Relaxed point defects in Ba2IP7 (P21/m)

Each is one defect in a periodic cell, named by the atoms that it adds and removes. Nearby atoms may have rearranged, and its site needn't be the most stable one. Unless it was free, the lattice is the bulk crystal's, which may come from another functional.

One interstitial H atom (Ba16HI8P56, charge +1), relaxed in r2SCAN+rVV10:
81
Lattice="0 -13.8412 0 1.2532 -6.9206 -12.0182 12.7629 -6.9206 -0.0109" pbc="T T T"
P 4.384 -12.089 -11.458
P 4.366 -19.053 -11.406
P 10.746 -19.061 -11.42
P 10.808 -12.159 -11.396
P 6.47 -12.099 -10.965
P 12.883 -25.997 -10.884
P 6.456 -19.054 -10.923
P 12.829 -19.057 -10.918
Ba 13.35 -22.519 -10.386
Ba 7.005 -15.605 -10.391
Ba 13.35 -15.613 -10.351
Ba 7.039 -22.51 -10.348
P 3.357 -13.266 -9.869
P 3.363 -20.229 -9.806
P 9.734 -20.233 -9.825
P 3.35 -17.884 -9.807
P 9.721 -17.898 -9.819
P 9.763 -13.322 -9.815
P 9.757 -10.987 -9.82
P 3.368 -10.928 -9.847
P 12.614 -19.061 -8.751
P 6.258 -12.112 -8.788
P 6.254 -19.052 -8.75
P 12.64 -12.149 -8.719
P 4.917 -13.797 -8.504
P 4.922 -10.432 -8.46
P 11.3 -24.307 -8.432
P 11.287 -20.752 -8.446
P 4.93 -20.743 -8.438
P 4.915 -17.372 -8.44
P 11.271 -17.384 -8.434
P 11.306 -13.835 -8.42
I 1.765 -15.603 -7.076
I 8.125 -15.603 -7.1
I 1.752 -8.675 -7.059
I 8.128 -8.697 -7.075
Ba 2.595 -12.105 -6.669
Ba 2.619 -5.249 -6.65
Ba 8.974 -19.074 -6.615
Ba 8.992 -12.158 -6.623
Ba 5.025 -15.538 -5.568
Ba 11.401 -22.541 -5.502
Ba 11.401 -15.611 -5.441
Ba 5.038 -8.659 -5.438
I 12.27 -19.07 -4.996
I 12.308 -12.152 -4.972
I 5.878 -12.131 -5.001
I 5.863 -18.981 -4.904
P 2.64 -13.847 -3.664
P 9.137 -7.065 -3.667
P 9.084 -17.325 -3.639
P 9.053 -13.951 -3.632
P 9.156 -10.418 -3.644
P 2.727 -10.34 -3.634
P 2.745 -6.97 -3.604
P 2.7 -3.433 -3.625
P 7.731 -15.651 -3.343
P 1.363 -15.582 -3.312
P 1.398 -8.651 -3.31
P 7.803 -8.749 -3.333
P 4.059 -16.458 -2.252
P 10.703 -9.886 -2.265
P 10.685 -7.547 -2.267
P 10.621 -16.789 -2.25
P 10.591 -14.462 -2.231
P 4.185 -14.218 -2.245
P 4.279 -9.849 -2.243
P 4.296 -7.516 -2.226
H 5.257 -17.143 -1.967
Ba 0.596 -12.057 -1.676
Ba 7.052 -12.138 -1.692
Ba 7.199 -5.425 -1.653
Ba 0.6 -5.272 -1.651
P 7.496 -15.67 -1.178
P 7.595 -8.758 -1.158
P 1.18 -8.665 -1.141
P 1.12 -1.695 -1.137
P 9.683 -8.725 -0.667
P 9.577 -15.648 -0.642
P 3.177 -15.38 -0.566
P 3.267 -8.683 -0.636

One interstitial H atom (Ba16HI8P56, charge -1), loosely relaxed in r2SCAN+rVV10:
81
Lattice="0 -13.8412 0 1.2532 -6.9206 -12.0182 12.7629 -6.9206 -0.0109" pbc="T T T"
P 10.731 -19.052 -11.376
P 4.359 -19.005 -11.405
P 4.347 -12.101 -11.412
P 10.677 -12.034 -11.339
P 12.78 -25.907 -10.899
P 6.446 -19.011 -10.909
P 12.818 -19.026 -10.878
P 6.436 -12.091 -10.918
Ba 6.983 -22.476 -10.38
Ba 7.033 -15.557 -10.409
Ba 13.324 -15.561 -10.378
Ba 13.346 -22.474 -10.337
P 3.333 -20.168 -9.811
P 9.729 -20.208 -9.762
P 9.717 -17.872 -9.779
P 3.337 -17.834 -9.806
P 3.338 -13.276 -9.813
P 9.696 -13.244 -9.758
P 3.328 -10.94 -9.804
P 9.704 -10.896 -9.712
P 6.225 -19.012 -8.74
P 12.609 -19.031 -8.712
P 6.225 -12.098 -8.746
P 12.606 -12.089 -8.727
P 11.282 -24.248 -8.351
P 4.891 -20.699 -8.44
P 11.28 -20.718 -8.371
P 4.899 -17.318 -8.438
P 11.275 -17.341 -8.411
P 4.903 -13.796 -8.449
P 11.275 -13.78 -8.418
P 4.886 -10.417 -8.432
I 8.101 -15.572 -7.068
I 1.746 -8.643 -7.071
I 8.09 -8.647 -7.108
I 1.686 -15.563 -7.02
Ba 8.974 -19.046 -6.607
Ba 2.608 -12.113 -6.603
Ba 8.957 -12.1 -6.579
Ba 2.604 -5.18 -6.605
Ba 4.987 -15.56 -5.422
Ba 11.388 -15.572 -5.437
Ba 5.02 -8.636 -5.425
Ba 11.344 -22.537 -5.205
I 5.84 -19 -4.976
I 12.282 -18.996 -4.985
I 12.291 -12.172 -4.999
I 5.837 -12.127 -4.969
P 9.004 -6.929 -3.785
P 8.989 -10.461 -3.715
P 9.125 -17.273 -3.623
P 2.715 -13.878 -3.585
P 9.106 -13.902 -3.628
P 2.738 -10.321 -3.597
P 2.726 -6.951 -3.591
P 2.701 -3.404 -3.593
P 7.803 -8.687 -3.359
P 1.373 -15.557 -3.277
P 7.776 -15.593 -3.303
P 1.398 -8.641 -3.287
P 10.632 -10.196 -2.297
P 10.613 -7.072 -2.29
P 10.679 -16.763 -2.242
P 4.265 -16.74 -2.219
P 4.279 -14.401 -2.214
P 10.665 -14.387 -2.246
P 4.299 -9.806 -2.221
P 4.287 -7.475 -2.221
Ba 0.659 -12.086 -1.665
Ba 7.094 -12.072 -1.683
Ba 0.586 -5.169 -1.665
Ba 7.058 -5.241 -1.71
H 10.366 -19.644 -1.636
P 7.724 -8.628 -1.165
P 7.574 -15.588 -1.133
P 1.181 -8.646 -1.116
P 1.157 -1.711 -1.111
P 9.874 -8.64 -0.923
P 9.663 -15.576 -0.657
P 3.247 -15.563 -0.622
P 3.268 -8.641 -0.623

One interstitial H atom (Ba16HI8P56, atomic moments summing to 0.5 μB), loosely relaxed in r2SCAN+rVV10:
81
Lattice="0 -13.8412 0 1.2532 -6.9206 -12.0182 12.7629 -6.9206 -0.0109" pbc="T T T"
P 4.372 -19.013 -11.398
P 10.764 -19.029 -11.429
P 4.337 -12.194 -11.379
P 10.781 -12.126 -11.436
P 12.864 -25.958 -10.931
P 6.464 -19.032 -10.913
P 12.85 -19.03 -10.929
P 6.436 -12.154 -10.924
Ba 6.995 -22.508 -10.387
Ba 13.379 -22.494 -10.395
Ba 6.999 -15.585 -10.375
Ba 13.399 -15.582 -10.396
P 3.363 -20.198 -9.81
P 9.741 -20.196 -9.836
P 3.369 -17.857 -9.782
P 9.743 -17.86 -9.828
P 3.353 -13.329 -9.755
P 9.754 -13.294 -9.845
P 3.343 -10.984 -9.794
P 9.739 -10.961 -9.846
P 12.632 -19.033 -8.758
P 6.253 -12.129 -8.752
P 12.633 -12.116 -8.762
P 6.259 -19.041 -8.744
P 11.29 -24.277 -8.465
P 11.297 -20.72 -8.461
P 11.308 -13.81 -8.465
P 4.916 -10.442 -8.45
P 4.925 -20.729 -8.446
P 4.931 -17.354 -8.406
P 11.299 -17.348 -8.448
P 4.932 -13.818 -8.395
I 1.745 -15.575 -7.084
I 8.132 -15.586 -7.073
I 1.747 -8.658 -7.077
I 8.144 -8.665 -7.096
Ba 9.008 -19.039 -6.627
Ba 2.613 -12.108 -6.622
Ba 9.007 -12.129 -6.636
Ba 2.61 -5.204 -6.638
Ba 11.406 -22.503 -5.48
Ba 11.411 -15.576 -5.453
Ba 5.03 -8.666 -5.461
Ba 5.047 -15.591 -5.352
I 5.9 -19.055 -4.989
I 12.259 -19.028 -4.987
I 5.905 -12.099 -5
I 12.255 -12.129 -5.007
P 2.639 -3.444 -3.772
P 2.688 -13.872 -3.718
P 9.121 -17.264 -3.626
P 9.11 -13.896 -3.619
P 2.751 -10.342 -3.636
P 9.136 -10.35 -3.641
P 2.748 -6.972 -3.631
P 9.138 -6.985 -3.632
P 1.377 -15.583 -3.311
P 7.78 -15.584 -3.317
P 1.409 -8.66 -3.318
P 7.799 -8.668 -3.327
P 4.249 -17.048 -2.299
P 4.31 -9.84 -2.256
P 10.693 -9.836 -2.262
P 4.305 -7.495 -2.253
P 10.698 -7.503 -2.255
P 10.673 -16.747 -2.241
P 10.665 -14.412 -2.238
P 4.165 -13.96 -2.198
Ba 0.687 -12.124 -1.683
Ba 7.042 -12.098 -1.698
Ba 0.654 -5.194 -1.709
Ba 7.095 -5.237 -1.68
H 4.055 -4.437 -1.592
P 7.545 -15.591 -1.154
P 7.586 -8.667 -1.155
P 1.203 -8.665 -1.149
P 1.299 -1.765 -1.14
P 3.444 -15.572 -0.872
P 3.291 -8.666 -0.66
P 9.673 -8.668 -0.662
P 9.634 -15.579 -0.649
